Relaxed crystal structures

Ag2HgGeTeSe3 (Cm), relaxed in r2SCAN:
{"group": "Cm", "cell": {"a": 8.615, "b": 8.447, "c": 7.424, "beta": 124.46}, "sites": [["Ag", "4b", 0, 0.2284, 0], ["Hg", "2a", 0.4673, 0, 0.4889], ["Ge", "2a", 0.9631, 0, 0.4784], ["Te", "2a", 0.3297, 0, 0.7508], ["Se", "2a", 0.8524, 0, 0.7083], ["Se", "4b", 0.3648, 0.2727, 0.2446]]}

Ag2HgGeTeSe3 (P1), relaxed in r2SCAN:
{"group": "P1", "cell": {"a": 6.071, "b": 6.232, "c": 7.312, "alpha": 64.05, "beta": 65.56, "gamma": 90.27}, "sites": [["Ag", "1a", 0, 0, 0], ["Ag", "1a", 0.6035, 0.1839, 0.559], ["Hg", "1a", 0.435, 0.4064, 0.0641], ["Ge", "1a", 0.14, 0.7013, 0.5491], ["Te", "1a", 0.541, 0.6285, 0.2816], ["Se", "1a", 0.0226, 0.0492, 0.3293], ["Se", "1a", 0.8188, 0.3367, 0.7652], ["Se", "1a", 0.2622, 0.7712, 0.7937]]}

Ag2HgGeTe2S2 (C2), relaxed in r2SCAN:
{"group": "C2", "cell": {"a": 8.67, "b": 11.58, "c": 6.305, "beta": 135.99}, "sites": [["Ag", "2a", 0, 0, 0], ["Ag", "2b", 0, 0.3139, 0.5], ["Hg", "2a", 0, 0.552, 0], ["Ge", "2b", 0, 0.8063, 0.5], ["Te", "4c", 0.262, 0.6763, 0.9831], ["S", "4c", 0.2756, 0.4129, 0.486]]}

Ag2HgGeTe2S2 (Fmm2), no spin, relaxed in r2SCAN:
{"group": "Fmm2", "cell": {"a": 8.448, "b": 8.779, "c": 11.944}, "sites": [["Ag", "8b", 0.25, 0.25, 0], ["Hg", "4a", 0, 0, 0.2325], ["Ge", "4a", 0, 0, 0.7066], ["Te", "8c", 0, 0.2264, 0.8467], ["S", "8d", 0.2211, 0, 0.6019]]}

Ag2HgGeTe2S2 (P1), relaxed in r2SCAN:
{"group": "P1", "cell": {"a": 7.18, "b": 7.248, "c": 6.081, "alpha": 113.17, "beta": 113.22, "gamma": 50.24}, "sites": [["Ag", "1a", 0.2472, 0.2472, 0.3165], ["Ag", "1a", 0.467, 0.5238, -0.0379], ["Hg", "1a", 0.7258, 0.756, 0.7226], ["Ge", "1a", 0.0242, 0.9634, 0.48], ["Te", "1a", 0.915, 0.3286, 0.8539], ["Te", "1a", 0.6253, 0.125, 0.1407], ["S", "1a", 0.3446, 0.8616, 0.3611], ["S", "1a", 0.1031, 0.658, 0.5995]]}
